Relaxed crystal structures

Na3Fe2SbO6 (C2/m), relaxed in PBE:
{"group": "C2/m", "cell": {"a": 5.455, "b": 9.437, "c": 5.755, "beta": 108.94}, "sites": [["Na", "2a", 0, 0, 0], ["Na", "4g", 0, 0.3276, 0], ["Fe", "4h", 0, 0.1705, 0.5], ["Sb", "2d", 0, 0.5, 0.5], ["O", "4i", 0.2496, 0, 0.6989], ["O", "8j", 0.2244, 0.342, 0.7098]]}

CrSbO4 (I41md), relaxed in PBE:
{"group": "I4_1md", "cell": {"a": 6.579, "c": 6.187}, "sites": [["Cr", "4a", 0, 0, 0], ["Sb", "4a", 0, 0, 0.5126], ["O", "8b", 0, 0.3046, 0.0083], ["O", "8b", 0, 0.3096, 0.5056]]}

Cr3Sb4O6F6 (I23), relaxed in PBE:
{"group": "I23", "cell": {"a": 8.324}, "sites": [["Cr", "6b", 0, 0.5, 0.5], ["Sb", "8c", 0.1617, 0.1617, 0.1617], ["O", "12d", 0.2532, 0, 0], ["F", "12e", 0.2415, 0.5, 0]]}

Cu3Sb4O6F6 (I23), relaxed in PBE:
{"group": "I23", "cell": {"a": 8.256}, "sites": [["Cu", "6b", 0, 0.5, 0.5], ["Sb", "8c", 0.1614, 0.1614, 0.1614], ["O", "12d", 0.2529, 0, 0], ["F", "12e", 0.2345, 0.5, 0]]}

NiMnSb2O6 (R3), relaxed in PBE:
{"group": "R3", "cell": {"a": 5.535, "c": 13.822}, "sites": [["Sb", "3a", 0, 0, 0], ["Sb", "3a", 0, 0, 0.5013], ["Mn", "3a", 0, 0, 0.2061], ["Ni", "3a", 0, 0, 0.7154], ["O", "9b", 0.4474, 0.0078, 0.9379], ["O", "9b", 0.9654, 0.551, 0.443]]}

NiMnSb2O6 (P21/c), relaxed in PBE:
{"group": "P2_1/n", "cell": {"a": 5.354, "b": 5.816, "c": 7.833, "beta": 89.06}, "sites": [["Sb", "4e", 0.9928, 0.0929, 0.2882], ["Mn", "2c", 0, 0.5, 0], ["Ni", "2b", 0.5, 0, 0], ["O", "4e", 0.0638, 0.4483, 0.2396], ["O", "4e", 0.6945, 0.3164, 0.0087], ["O", "4e", 0.2165, 0.2477, 0.9415]]}

MnCrSbO6 (P312), relaxed in PBE:
{"group": "P312", "cell": {"a": 4.998, "c": 4.33}, "sites": [["Cr", "1a", 0, 0, 0], ["Mn", "1d", "1/3", "2/3", 0.5], ["Sb", "1f", "2/3", "1/3", 0.5], ["O", "6l", 0.3323, 0.9862, 0.2561]]}

Na3Ni2SbO6 (C2/m), relaxed in PBE:
{"group": "C2/m", "cell": {"a": 5.377, "b": 9.311, "c": 5.672, "beta": 108.3}, "sites": [["Na", "2a", 0, 0, 0], ["Na", "4g", 0, 0.3247, 0], ["Ni", "4h", 0, 0.1662, 0.5], ["Sb", "2d", 0, 0.5, 0.5], ["O", "4i", 0.248, 0, 0.7038], ["O", "8j", 0.2278, 0.3399, 0.7035]]}
